Relaxed structures from a DFT study of an adatom of Zr on free-standing monolayer 1T-ZrSe2

They can include metastable forms and reference structures, such as a clean host or a free molecule. Learned potentials proposed many of the starting structures, and made any amorphous part.

A slab (Se72Zr37, charge -2), relaxed in rev-vdW-DF2:
109
Lattice="22.6628 0 0 -11.3314 19.6266 0 0 0 19" pbc="T T F"
Se 5.657 1.085 7.392
Se 9.435 1.078 7.394
Se 13.228 1.078 7.394
Se 17.007 1.084 7.395
Se 3.745 4.352 7.449
Se 7.54 4.36 7.393
Se 11.331 4.36 7.382
Se 15.123 4.36 7.393
Se 18.917 4.352 7.45
Se 5.642 7.646 7.433
Se 9.436 7.645 7.392
Se 13.226 7.645 7.391
Se 17.021 7.646 7.433
Se 7.545 10.936 7.448
Se 11.331 10.915 7.392
Se 15.117 10.936 7.448
Se -3.801 17.423 7.449
Se 0 17.418 7.435
Se 11.33 17.446 7.43
Se 1.853 1.076 7.471
Se 20.808 1.075 7.473
Se -0.001 4.344 7.486
Se -1.875 7.631 7.476
Se 1.875 7.631 7.476
Se -3.771 10.915 7.475
Se 0 10.904 7.484
Se 3.771 10.916 7.476
Se -5.68 14.183 7.484
Se -1.896 14.164 7.476
Se 1.896 14.164 7.477
Se 5.679 14.183 7.486
Se 9.437 14.213 7.472
Se 13.225 14.212 7.471
Se -7.584 17.421 7.47
Se 3.801 17.423 7.451
Se 7.585 17.422 7.475
Zr 11.33 0 8.976
Zr 18.886 -0.001 8.991
Zr 5.648 3.257 8.993
Zr 9.435 3.267 8.958
Zr 13.225 3.268 8.959
Zr 17.013 3.258 8.993
Zr 3.776 6.524 9.035
Zr 7.554 6.543 8.974
Zr 15.108 6.544 8.974
Zr 18.886 6.524 9.035
Zr 11.33 6.552 8.956
Zr 5.68 9.822 9.035
Zr 9.447 9.838 8.991
Zr 13.215 9.837 8.99
Zr 16.982 9.823 9.035
Zr 11.331 13.09 8.99
Zr -1.904 16.363 9.036
Zr 1.904 16.363 9.037
Zr -7.556 19.624 8.986
Zr -3.799 19.618 8.993
Zr 3.796 19.619 8.994
Zr 1.878 3.211 9.065
Zr 20.784 3.211 9.066
Zr 0 6.511 9.074
Zr -1.895 9.809 9.063
Zr 1.895 9.809 9.063
Zr -3.804 13.099 9.073
Zr 0 13.091 9.064
Zr 3.804 13.1 9.075
Zr 7.599 13.123 9.065
Zr 15.062 13.122 9.063
Zr -5.721 16.375 9.064
Zr 5.722 16.378 9.067
Zr 9.525 16.401 9.126
Zr 13.139 16.402 9.122
Zr 11.333 19.53 9.121
Se 11.331 2.188 10.55
Se 9.449 5.449 10.548
Se 13.213 5.449 10.549
Se 3.814 2.19 10.624
Se 7.563 2.186 10.565
Se 15.099 2.186 10.565
Se 18.849 2.192 10.626
Se -1.901 5.441 10.637
Se 1.9 5.441 10.637
Se 5.684 5.448 10.585
Se 16.978 5.449 10.586
Se -3.791 8.715 10.623
Se -0.001 8.719 10.641
Se 3.79 8.715 10.623
Se 7.566 8.709 10.584
Se 11.331 8.712 10.563
Se 15.096 8.709 10.584
Se -5.681 11.989 10.636
Se -1.892 11.995 10.641
Se 1.891 11.995 10.641
Se 5.681 11.989 10.637
Se 9.451 11.955 10.625
Se 13.212 11.956 10.624
Se -3.781 15.28 10.637
Se -0.001 15.28 10.624
Se 3.78 15.28 10.639
Se -5.639 18.562 10.624
Se -1.883 18.553 10.586
Se 1.882 18.554 10.587
Se 5.637 18.562 10.627
Se 0 2.158 10.684
Se -7.573 15.275 10.684
Se 7.572 15.275 10.686
Se 11.332 15.067 10.772
Se -9.27 18.634 10.769
Se 9.272 18.635 10.772
Zr 11.333 17.446 11.619
